Relaxed structures from a DFT study of these cases:
- an O vacancy with added 2 H near the interface of orthorhombic Hf0.5Zr0.5O2(100) on amorphous SiO2
- an O vacancy near the interface of orthorhombic Hf0.5Zr0.5O2(100) on amorphous SiO2

They can include metastable forms and reference structures, such as a clean host or a free molecule. Learned potentials proposed many of the starting structures, and made any amorphous part.

A periodic cell (H2Hf25O173Si37Zr25), relaxed in r2SCAN:
262
Lattice="11.3069 0 0 0.0483 11.343 0 0 0 25.8547" pbc="T T T"
O 9.672 7.981 -0.002
O 11.187 10.266 0.027
O 6.736 1.046 0.115
O 9.306 1.848 0.246
O 2.857 6.005 0.159
O 4.915 7.653 0.233
O 0.326 6.766 0.315
O 7.244 8.83 0.265
O 4.881 4.113 0.386
O 2.444 10.926 0.383
Zr 9.103 4.099 0.927
Hf 1.079 4.959 0.941
Zr 2.42 1.838 0.95
Hf 3.542 9.305 1.09
Zr 11.288 8.598 1.182
Hf 5.913 2.762 1.33
Zr 4.633 5.831 1.289
Zr 6.831 10.696 1.269
Hf 10.461 0.6 1.431
Hf 8.224 7.387 1.401
O 8.796 10.721 1.731
O 4.254 1.582 1.77
O 10.907 3.664 1.813
O 6.583 6.188 1.847
O 1.847 8.434 1.892
O 7.683 3.308 2.404
O 2.022 3.405 2.429
O 5.326 10.077 2.415
O 0.934 1.079 2.466
O 8.887 5.597 2.578
O 9.912 7.914 2.556
O 6.487 1.017 2.72
O 3.207 5.578 2.666
O 4.15 7.915 2.671
O 11.033 10.226 2.686
O 0.694 6.101 2.935
O 5.285 4.009 2.99
O 7.486 8.648 2.978
O 3.01 10.707 3.029
O 9.779 1.606 3.1
Zr 4.605 0.502 3.621
Zr 0.258 2.843 3.615
Zr 7.051 5.105 3.641
Zr 2.413 7.319 3.63
Zr 9.265 9.682 3.726
Hf 7.947 1.8 4.011
Hf 3.427 4.068 4.016
Hf 10.299 6.287 4.015
Hf 5.646 8.582 3.971
Hf 1.253 10.872 3.989
O 3.48 1.972 4.451
O 10.316 4.222 4.506
O 5.813 6.516 4.463
O 1.238 8.785 4.507
O 8.074 11.087 4.51
O 0.496 1.275 5.048
O 7.291 3.542 5.049
O 5.052 10.329 5.04
O 2.75 5.803 5.127
O 9.565 8.081 5.061
O 1.666 3.552 5.216
O 8.462 5.817 5.226
O 6.162 1.285 5.309
O 3.938 8.073 5.274
O 10.712 10.371 5.279
O 4.677 4.237 5.713
O 0.177 6.509 5.719
O 6.95 8.797 5.684
O 2.457 11.068 5.732
O 9.153 1.992 5.761
Zr 2.298 1.798 6.289
Zr 9.094 4.071 6.298
Zr 4.571 6.338 6.288
Zr 0.064 8.624 6.291
Zr 6.841 10.882 6.295
Hf 10.359 0.609 6.626
Hf 8.121 7.418 6.602
Hf 3.637 9.67 6.63
Hf 5.859 2.858 6.654
Hf 1.367 5.128 6.655
O 6.428 6.212 7.111
O 1.92 8.521 7.135
O 8.682 10.789 7.145
O 4.125 1.73 7.191
O 10.939 3.964 7.159
O 0.821 1.127 7.649
O 7.621 3.427 7.72
O 3.146 5.647 7.697
O 9.889 7.94 7.655
O 5.391 10.226 7.673
O 6.509 1.159 7.946
O 1.996 3.382 7.891
O 8.782 5.684 7.869
O 4.27 7.972 7.878
O 11.037 10.217 7.864
O 7.496 8.527 8.34
O 9.747 1.724 8.423
O 5.253 3.937 8.422
O 0.748 6.245 8.362
O 3.035 10.792 8.403
Zr 0.16 2.871 8.921
Zr 6.941 5.226 8.924
Zr 2.492 7.433 8.894
Zr 9.192 9.729 8.909
Zr 4.729 0.631 8.989
Hf 10.214 6.41 9.215
Hf 1.204 10.854 9.218
Hf 7.912 1.906 9.34
Hf 3.445 4.005 9.312
Hf 5.683 8.701 9.306
O 5.653 6.591 9.693
O 1.193 8.776 9.669
O 10.298 4.347 9.838
O 8.142 11.233 9.847
O 3.482 1.952 9.994
O 0.535 1.238 10.225
O 2.724 5.779 10.247
O 9.618 8.133 10.253
O 5.133 10.449 10.277
O 7.296 3.708 10.416
O 8.407 5.976 10.449
O 10.662 10.396 10.412
O 1.562 3.528 10.476
O 6.162 1.461 10.597
O 3.847 8.195 10.566
O 7.023 8.931 10.946
O 4.628 4.287 11.079
O 0.058 6.513 11.093
O 9.136 2.195 11.158
O 2.197 10.864 11.181
Zr 9.025 4.275 11.522
Zr 4.415 6.406 11.458
Zr 0.139 8.674 11.469
Zr 2.141 1.633 11.63
Hf 10.168 0.504 11.725
Hf 1.275 5.069 11.735
Zr 6.793 10.96 11.658
Hf 8.232 7.577 11.868
Hf 5.949 3.035 12.09
O 6.359 6.437 12.137
O 1.79 8.338 12.381
Hf 3.334 9.582 12.389
O 10.894 3.972 12.476
O 8.546 11.115 12.488
H 0.36 1.407 12.591
O 2.766 5.96 12.828
O 9.878 8.277 12.899
O 3.511 0.887 12.981
O 2.209 3.328 12.971
O 11.016 10.442 13.046
O 6.151 1.235 13.096
O 8.759 5.849 13.086
O 5.229 10.348 13.127
O 4.547 7.747 13.194
O 7.466 3.845 13.256
O 4.732 3.387 13.621
Si 6.053 7.287 13.558
O 7.267 8.303 13.563
Si 4.875 0.479 13.789
Si 10.317 9.366 14.047
Si 11.091 4.047 14.102
O 0.729 5.418 14.116
Si 3.261 3.439 14.238
Si 7.709 5.213 14.194
O 2.736 9.806 14.299
Si 2.265 6.014 14.401
O 6.331 6.035 14.574
O 0.29 2.644 14.706
H 9.811 4.232 14.692
O 0.252 8.732 14.856
O 3.064 4.822 15.095
O 9.168 9.655 15.149
Si 1.819 8.897 15.249
O 2.352 7.346 15.259
O 4.878 0.68 15.413
O 2.969 2.329 15.394
O 8.39 5.184 15.672
O 0.46 0.309 15.991
Si 11.305 1.848 16.083
Si 4.189 1.856 16.336
O 9.696 1.817 16.374
O 9.52 7.415 16.543
O 5.153 3.163 16.557
Si 9.183 9.008 16.65
Si 9.344 5.835 16.816
O 1.721 9.501 16.775
O 10.742 4.987 16.929
Si 0.533 10.531 17.183
O 0.707 2.726 17.252
O 7.594 3.03 17.331
O 7.746 9.191 17.423
O 10.401 9.78 17.411
Si 8.868 2.156 17.73
O 3.721 1.426 17.842
Si 6.142 3.548 17.777
Si 11.15 3.842 18.048
O 6.218 5.12 18.202
O 8.762 5.598 18.29
O 0.739 0.06 18.529
O 8.38 0.823 18.49
O 9.862 3.051 18.655
Si 7.065 8.951 18.901
O 5.648 2.693 19.061
Si 7.396 5.832 19.096
O 5.453 9.067 19.194
Si 4.293 1.843 19.322
O 0.695 4.435 19.251
O 7.327 7.418 19.302
O 1.34 6.941 19.693
Si 8.499 0.096 19.93
O 7.77 10.025 19.888
O 0.597 9.396 20.04
Si 0.32 10.969 20.017
O 4.685 0.507 20.119
O 10.077 11.203 20.292
O 3.341 2.675 20.36
Si 1.19 5.471 20.353
O 7.508 5.138 20.538
O 3.103 8.77 20.478
Si 1.57 8.267 20.593
Si 4.711 8.807 20.634
O 2.64 5.091 20.919
O 1.057 0.45 21.139
O 7.926 1.065 21.074
O 5.105 4.383 21.195
Si 3.596 3.909 21.416
O 5.212 7.445 21.362
O 0.19 5.546 21.631
Si 4.712 0.166 21.708
O 5.121 9.946 21.714
Si 6.581 4.65 21.762
O 1.044 7.968 22.102
O 7.221 3.298 22.339
O 3.303 0.418 22.4
Si 7.257 1.696 22.378
O 5.776 1.073 22.511
Si 1.73 0.656 22.576
Si 0.437 6.631 22.819
O 6.455 5.777 22.916
Si 5.441 7.041 22.919
O 3.405 3.668 23.015
O 1.422 2.137 23.152
O 8.116 1.366 23.723
O 4.048 6.72 23.651
O 10.381 6.76 23.672
O 1.248 10.922 23.676
O 6.152 8.241 23.762
O 1.593 6.216 23.855
Si 2.535 2.858 24.129
Si 2.791 6.96 24.677
O 3.332 1.742 24.967
Si 7.936 1.875 25.232
O 2.615 8.484 25.185
Si 10.178 6.434 25.265
Si 5.858 8.681 25.271
Si 1.142 11.097 25.264
O 1.879 3.588 25.476
O 10.678 4.784 25.508
O 7.446 3.379 25.599
O 5.189 10.107 25.651
O 0.595 1.224 25.783
O 8.633 5.887 25.814

A periodic cell (H2Hf25O173Si37Zr25, charge +2), relaxed in r2SCAN:
262
Lattice="11.3069 0 0 0.0483 11.343 0 0 0 25.8547" pbc="T T T"
O 11.157 10.276 0.03
O 2.86 6.006 0.119
O 6.706 1.07 0.154
O 4.936 7.659 0.228
O 9.282 1.867 0.266
O 0.327 6.771 0.291
O 7.251 8.843 0.26
O 4.859 4.104 0.39
O 2.419 10.91 0.364
Zr 2.412 1.829 0.939
Zr 9.099 4.108 0.913
Hf 1.083 4.964 0.898
Hf 3.537 9.285 1.018
Zr 11.274 8.598 1.162
Hf 5.901 2.768 1.339
Zr 4.624 5.834 1.255
Zr 6.808 10.695 1.256
Hf 10.446 0.605 1.418
Hf 8.214 7.391 1.378
O 8.777 10.734 1.743
O 4.239 1.594 1.786
O 10.903 3.687 1.813
O 6.574 6.189 1.844
O 1.845 8.436 1.857
O 7.674 3.319 2.416
O 2.014 3.405 2.438
O 5.306 10.088 2.405
O 0.912 1.09 2.465
O 9.893 7.926 2.542
O 3.188 5.585 2.63
O 8.879 5.604 2.575
O 6.475 1.022 2.741
O 4.14 7.925 2.669
O 11.027 10.228 2.676
O 0.684 6.133 2.928
O 5.274 4.024 3
O 7.469 8.656 2.977
O 2.991 10.737 3.039
O 9.772 1.617 3.108
Zr 4.582 0.508 3.607
Zr 0.246 2.852 3.591
Zr 7.04 5.116 3.62
Zr 2.391 7.324 3.585
Zr 9.246 9.702 3.691
Hf 7.936 1.815 3.998
Hf 3.412 4.079 3.983
Hf 10.283 6.308 3.986
Hf 5.629 8.593 3.951
Hf 1.237 10.893 3.968
O 3.475 1.988 4.466
O 10.315 4.244 4.508
O 5.811 6.529 4.474
O 1.232 8.801 4.489
O 8.075 11.102 4.527
O 9.558 8.097 5.048
O 5.046 10.339 5.037
O 0.496 1.291 5.055
O 7.288 3.561 5.056
O 2.743 5.814 5.102
O 1.662 3.56 5.226
O 8.449 5.84 5.226
O 6.168 1.301 5.335
O 3.957 8.078 5.313
O 10.686 10.398 5.261
O 4.679 4.261 5.703
O 0.161 6.525 5.709
O 6.954 8.822 5.687
O 2.448 11.082 5.736
O 9.151 2.019 5.766
Zr 0.056 8.644 6.231
Zr 2.299 1.806 6.269
Zr 9.109 4.087 6.266
Zr 4.574 6.327 6.262
Zr 6.847 10.889 6.269
Hf 10.361 0.644 6.601
Hf 5.864 2.895 6.629
Hf 1.345 5.138 6.611
Hf 8.107 7.437 6.573
Hf 3.632 9.681 6.618
O 6.414 6.274 7.139
O 1.91 8.53 7.1
O 4.141 1.769 7.173
O 10.941 3.975 7.159
O 8.672 10.855 7.19
O 9.868 7.977 7.648
O 0.805 1.166 7.659
O 7.627 3.445 7.726
O 3.12 5.663 7.681
O 5.386 10.248 7.663
O 11.052 10.225 7.81
O 1.986 3.408 7.935
O 8.772 5.708 7.858
O 6.536 1.169 7.986
O 4.224 8.02 8.009
O 0.719 6.281 8.336
O 5.253 4.01 8.399
O 7.491 8.604 8.373
O 3.03 10.86 8.37
O 9.76 1.763 8.457
Zr 2.398 7.448 8.839
Zr 4.738 0.648 8.9
Zr 6.976 5.223 8.894
Zr 9.229 9.727 8.852
Zr 0.161 2.932 8.951
Hf 1.179 10.93 9.149
Hf 10.173 6.459 9.196
Hf 7.917 1.958 9.333
Hf 3.421 4.113 9.275
Hf 5.695 8.737 9.341
O 5.77 6.643 9.748
O 1.255 8.858 9.665
O 10.29 4.4 9.794
O 3.547 2.018 9.92
O 8.305 11.29 10.036
O 0.572 1.319 10.261
O 2.802 5.904 10.265
O 9.57 8.166 10.256
O 10.703 10.394 10.335
O 5.136 10.512 10.254
O 7.336 3.721 10.42
O 8.375 6.017 10.479
O 1.665 3.651 10.627
O 6.197 1.494 10.661
O 4.075 8.275 10.903
O 4.694 4.268 11.027
O 0.062 6.593 11
O 6.968 8.943 11.079
O 2.24 10.998 11.05
O 9.188 2.231 11.172
Zr 2.284 1.714 11.419
Zr 4.575 6.338 11.383
Zr 0.09 8.694 11.424
Zr 9.097 4.308 11.488
Hf 9.764 0.368 11.574
Zr 6.635 10.981 11.722
Hf 1.345 5.412 11.924
Hf 8.17 7.588 11.976
Hf 6.007 3.054 12.132
Hf 3.241 9.735 12.242
O 1.781 8.406 12.287
O 10.981 3.992 12.431
O 6.275 6.325 12.468
O 8.35 11.075 12.646
H 0.503 1.649 12.699
O 3.416 0.96 12.95
O 3.108 6.133 12.892
O 9.833 8.41 12.871
O 8.913 5.805 13.028
O 10.916 10.633 12.973
O 5.111 10.357 13.126
O 6.007 1.263 13.163
O 7.691 3.707 13.236
O 2.016 3.482 13.284
Si 0.438 2.979 13.397
O 4.625 3.49 13.549
O 0.752 5.957 13.725
Si 4.72 0.486 13.829
O 7.3 8.114 13.777
H 11.154 6.023 14.04
Si 6.267 6.938 14.03
Si 10.303 9.517 14.019
Si 8.157 4.967 14.232
O 2.724 9.906 14.189
Si 3.297 3.651 14.418
Si 3.28 6.516 14.509
O 4.758 7.235 14.47
O 11.096 2.65 14.766
O 0.279 8.897 14.755
O 6.866 5.698 14.888
O 9.163 9.717 15.138
O 3.233 5.058 15.194
Si 1.83 9.046 15.216
O 2.394 7.536 15.331
O 4.654 0.674 15.438
O 2.889 2.496 15.466
O 9.2 4.859 15.454
O 0.319 0.339 15.964
Si 11.078 1.834 16.171
Si 4.064 1.871 16.404
O 9.54 7.38 16.373
O 9.521 1.728 16.539
O 5.104 3.118 16.558
Si 9.183 8.968 16.6
O 1.729 9.659 16.727
Si 9.556 5.807 16.765
O 0.594 2.742 17.216
Si 0.467 10.569 17.172
O 10.963 5.202 17.279
O 7.521 3.07 17.422
O 7.75 9.114 17.378
O 10.399 9.711 17.389
Si 6.043 3.546 17.813
O 3.575 1.461 17.892
Si 8.783 2.209 17.891
O 8.57 5.56 17.989
Si 11.202 3.856 18.17
O 6.06 5.123 18.201
O 0.622 0.128 18.504
O 8.315 0.894 18.676
O 9.832 3.146 18.709
Si 7.072 8.892 18.867
Si 7.341 5.794 18.986
O 5.547 2.67 19.074
O 5.463 9.021 19.162
O 7.345 7.365 19.276
Si 4.194 1.837 19.374
O 0.837 4.229 19.4
O 1.341 6.861 19.671
O 0.706 9.384 19.895
O 7.786 9.946 19.855
Si 8.501 0.009 20.011
Si 0.322 10.934 19.997
O 4.586 0.478 20.122
O 10.082 11.072 20.331
O 3.296 2.677 20.443
O 7.527 5.048 20.404
Si 1.243 5.413 20.397
Si 1.586 8.218 20.528
O 3.134 8.681 20.474
Si 4.738 8.769 20.614
O 2.701 5.139 21.009
O 1.067 0.417 21.115
O 7.94 0.877 21.223
O 5.14 4.345 21.207
O 5.267 7.421 21.345
Si 3.626 3.92 21.468
O 0.202 5.517 21.639
Si 4.684 0.132 21.709
Si 6.645 4.611 21.689
O 5.148 9.925 21.683
O 0.985 7.984 22.026
O 7.284 3.255 22.265
O 3.285 0.322 22.442
Si 7.229 1.657 22.403
O 5.717 1.101 22.492
Si 1.72 0.624 22.561
O 6.553 5.754 22.84
Si 0.43 6.649 22.783
Si 5.511 6.997 22.888
O 1.451 2.117 23.136
O 3.443 3.671 23.067
O 4.122 6.667 23.645
O 10.385 6.767 23.656
O 1.186 10.919 23.667
O 8.057 1.353 23.772
O 1.613 6.26 23.804
O 6.2 8.201 23.754
Si 2.546 2.838 24.125
Si 2.835 6.947 24.619
O 3.328 1.723 24.985
O 2.671 8.475 25.135
Si 10.177 6.438 25.24
Si 5.879 8.675 25.241
Si 1.111 11.101 25.249
Si 7.906 1.89 25.258
O 1.873 3.573 25.472
O 10.673 4.785 25.495
O 7.423 3.397 25.621
O 5.202 10.103 25.621
O 0.577 1.228 25.785
O 8.63 5.892 25.805
O 9.668 7.981 25.84

A periodic cell (H2Hf25O173Si37Zr25, charge +4), relaxed in r2SCAN:
262
Lattice="11.3069 0 0 0.0483 11.343 0 0 0 25.8547" pbc="T T T"
O 11.184 10.289 0.036
O 6.719 1.105 0.14
O 2.852 6.017 0.073
O 4.921 7.701 0.246
O 9.296 1.922 0.293
O 0.358 6.805 0.284
O 7.263 8.867 0.257
O 2.458 10.963 0.315
O 4.867 4.18 0.369
Zr 2.376 1.862 0.984
Zr 9.094 4.127 0.959
Hf 1.098 5.019 1.017
Hf 3.591 9.392 1.124
Zr 11.3 8.629 1.188
Zr 6.828 10.738 1.248
Hf 5.892 2.812 1.32
Zr 4.633 5.89 1.287
Hf 10.448 0.63 1.423
Hf 8.216 7.417 1.391
O 8.787 10.765 1.726
O 4.227 1.637 1.766
O 10.91 3.729 1.839
O 6.583 6.223 1.839
O 1.879 8.481 1.844
O 7.654 3.353 2.415
O 5.312 10.115 2.395
O 0.917 1.111 2.457
O 2.003 3.418 2.452
O 9.895 7.956 2.537
O 3.108 5.607 2.572
O 8.874 5.635 2.591
O 6.462 1.065 2.717
O 4.155 7.932 2.683
O 11.029 10.255 2.679
O 0.663 6.183 2.917
O 5.249 4.103 2.967
O 7.475 8.683 2.97
O 3 10.745 2.974
O 9.771 1.652 3.099
Zr 4.602 0.553 3.615
Zr 0.227 2.879 3.634
Zr 7.039 5.15 3.645
Zr 2.408 7.36 3.624
Zr 9.248 9.728 3.706
Hf 7.933 1.846 4.002
Hf 3.408 4.117 3.99
Hf 10.274 6.345 4.019
Hf 5.649 8.619 3.97
Hf 1.246 10.914 3.974
O 3.478 2.027 4.443
O 10.323 4.283 4.527
O 5.813 6.563 4.472
O 1.241 8.831 4.483
O 8.061 11.135 4.498
O 0.498 1.31 5.039
O 9.554 8.129 5.049
O 5.046 10.373 5.024
O 7.281 3.59 5.05
O 2.747 5.844 5.085
O 1.657 3.596 5.235
O 8.45 5.867 5.239
O 6.143 1.336 5.3
O 3.935 8.113 5.289
O 10.707 10.419 5.255
O 9.156 2.054 5.748
O 4.667 4.288 5.704
O 0.179 6.569 5.716
O 6.942 8.849 5.683
O 2.475 11.12 5.7
Zr 2.31 1.843 6.272
Zr 9.092 4.121 6.298
Zr 4.562 6.37 6.282
Zr 0.051 8.678 6.262
Zr 6.83 10.935 6.275
Hf 10.355 0.663 6.591
Hf 5.86 2.916 6.637
Hf 8.091 7.469 6.594
Hf 3.643 9.718 6.618
Hf 1.35 5.179 6.652
O 6.409 6.273 7.14
O 1.908 8.596 7.13
O 8.668 10.869 7.123
O 4.122 1.808 7.203
O 10.925 4.039 7.207
O 0.816 1.185 7.626
O 9.862 8.013 7.633
O 7.621 3.478 7.721
O 3.124 5.705 7.673
O 5.392 10.277 7.677
O 11.021 10.27 7.832
O 6.509 1.217 7.929
O 1.988 3.434 7.921
O 8.774 5.728 7.885
O 4.253 8.035 7.923
O 9.76 1.795 8.417
O 5.269 4.001 8.427
O 0.741 6.335 8.373
O 7.47 8.582 8.356
O 3.035 10.866 8.373
Zr 0.182 2.906 8.922
Zr 6.937 5.278 8.931
Zr 2.47 7.508 8.87
Zr 9.16 9.817 8.879
Zr 4.743 0.657 8.956
Hf 1.189 10.923 9.14
Hf 10.166 6.566 9.176
Hf 7.914 1.948 9.305
Hf 3.472 4.022 9.302
Hf 5.675 8.738 9.343
O 1.195 8.874 9.668
O 5.66 6.646 9.767
O 8.09 11.272 9.837
O 3.54 1.973 10.007
O 10.584 4.529 9.997
O 0.576 1.287 10.206
O 2.75 5.835 10.212
O 9.53 8.263 10.236
O 5.077 10.5 10.318
O 7.353 3.744 10.413
O 8.455 6.005 10.437
O 10.638 10.517 10.377
O 1.665 3.501 10.541
O 6.195 1.511 10.601
O 3.864 8.239 10.681
O 11.293 6.786 11.005
O 6.959 8.951 11.023
O 9.27 2.294 11.091
O 4.629 4.308 11.092
O 2.177 10.939 11.108
Hf 1.095 5.246 11.366
Zr 0.064 8.84 11.442
Zr 9.087 4.321 11.519
Zr 4.417 6.388 11.51
Zr 2.187 1.621 11.581
Hf 10.178 0.591 11.734
Zr 6.787 10.989 11.668
Hf 8.173 7.577 11.896
Hf 5.994 3.029 12.051
O 6.383 6.27 12.187
O 1.789 8.476 12.321
Hf 3.358 9.712 12.255
O 8.545 11.238 12.477
H 0.399 1.509 12.561
O 11.029 4.221 12.606
O 2.28 5.907 12.858
O 9.812 8.35 12.866
O 3.458 0.741 12.97
O 8.836 5.81 13.045
O 10.995 10.481 13.034
O 6.094 1.209 13.087
O 5.23 10.285 13.149
O 7.596 3.729 13.212
O 1.991 3.237 13.371
O 4.524 7.346 13.386
O 4.621 3.235 13.493
O 7.212 8.145 13.627
Si 6.085 7.024 13.669
Si 4.848 0.422 13.805
Si 0.492 3.718 13.925
Si 10.274 9.401 14.038
Si 7.903 5.056 14.169
O 2.69 9.714 14.208
Si 3.346 3.451 14.389
Si 2.229 5.958 14.496
O 11.008 2.559 14.659
O 6.551 5.815 14.681
O 0.814 5.057 14.848
O 0.207 8.716 14.806
O 3.366 4.944 15.006
O 9.125 9.687 15.133
Si 1.77 8.866 15.225
O 2.25 7.309 15.317
O 4.79 0.636 15.419
O 2.954 2.391 15.539
O 8.826 4.92 15.506
O 0.354 0.267 15.911
Si 11.056 1.743 16.063
H 0.159 5.097 16.216
Si 4.178 1.789 16.421
O 9.412 7.391 16.441
O 9.526 1.598 16.521
O 5.164 3.085 16.567
Si 9.13 9.012 16.624
O 1.706 9.537 16.715
Si 9.329 5.828 16.753
O 10.864 5.1 17.049
O 0.571 2.727 17.084
Si 0.486 10.522 17.146
O 7.572 3.036 17.404
O 7.722 9.207 17.419
O 10.392 9.707 17.379
Si 6.102 3.53 17.811
O 3.714 1.369 17.917
Si 8.771 2.096 17.855
Si 11.17 3.731 18.121
O 6.169 5.113 18.174
O 8.722 5.506 18.178
O 0.66 0.119 18.453
O 8.267 0.823 18.671
O 9.842 3.033 18.677
Si 7.076 8.916 18.909
O 5.609 2.699 19.101
Si 7.378 5.787 19.051
O 7.361 7.368 19.226
O 5.476 9.056 19.215
O 0.782 4.304 19.26
Si 4.282 1.821 19.395
O 1.294 6.885 19.608
O 0.721 9.408 19.865
O 7.828 9.909 19.938
Si 0.355 10.961 19.963
Si 8.562 11.337 20.038
O 4.698 0.503 20.2
Si 1.217 5.436 20.323
O 10.119 11.132 20.298
O 3.319 2.669 20.409
O 7.518 5.075 20.48
Si 1.573 8.223 20.493
O 3.133 8.629 20.469
Si 4.73 8.765 20.645
O 2.684 5.131 20.88
O 1.119 0.426 21.086
O 7.97 0.894 21.233
O 5.119 4.367 21.233
O 5.31 7.422 21.349
Si 3.599 3.933 21.421
O 0.199 5.501 21.585
Si 6.62 4.606 21.741
Si 4.714 0.135 21.782
O 5.066 9.903 21.756
O 0.948 7.978 21.978
O 7.245 3.239 22.295
Si 7.265 1.642 22.44
O 3.307 0.425 22.481
Si 1.725 0.64 22.553
O 5.784 1.024 22.6
Si 0.413 6.638 22.733
O 6.538 5.744 22.897
Si 5.532 7.013 22.898
O 3.337 3.737 23.019
O 1.407 2.114 23.164
O 4.115 6.708 23.618
O 10.382 6.742 23.629
O 1.61 6.271 23.746
O 1.202 10.918 23.651
O 8.138 1.385 23.789
O 6.207 8.213 23.773
Si 2.485 2.902 24.109
Si 2.823 6.952 24.568
O 3.358 1.858 24.994
Si 10.198 6.447 25.218
O 2.643 8.456 25.168
Si 1.118 11.121 25.234
Si 7.93 1.93 25.265
Si 5.877 8.7 25.254
O 1.828 3.618 25.481
O 10.705 4.819 25.538
O 7.429 3.433 25.628
O 5.202 10.132 25.631
O 0.586 1.249 25.771
O 8.661 5.904 25.812
O 9.699 7.985 25.835
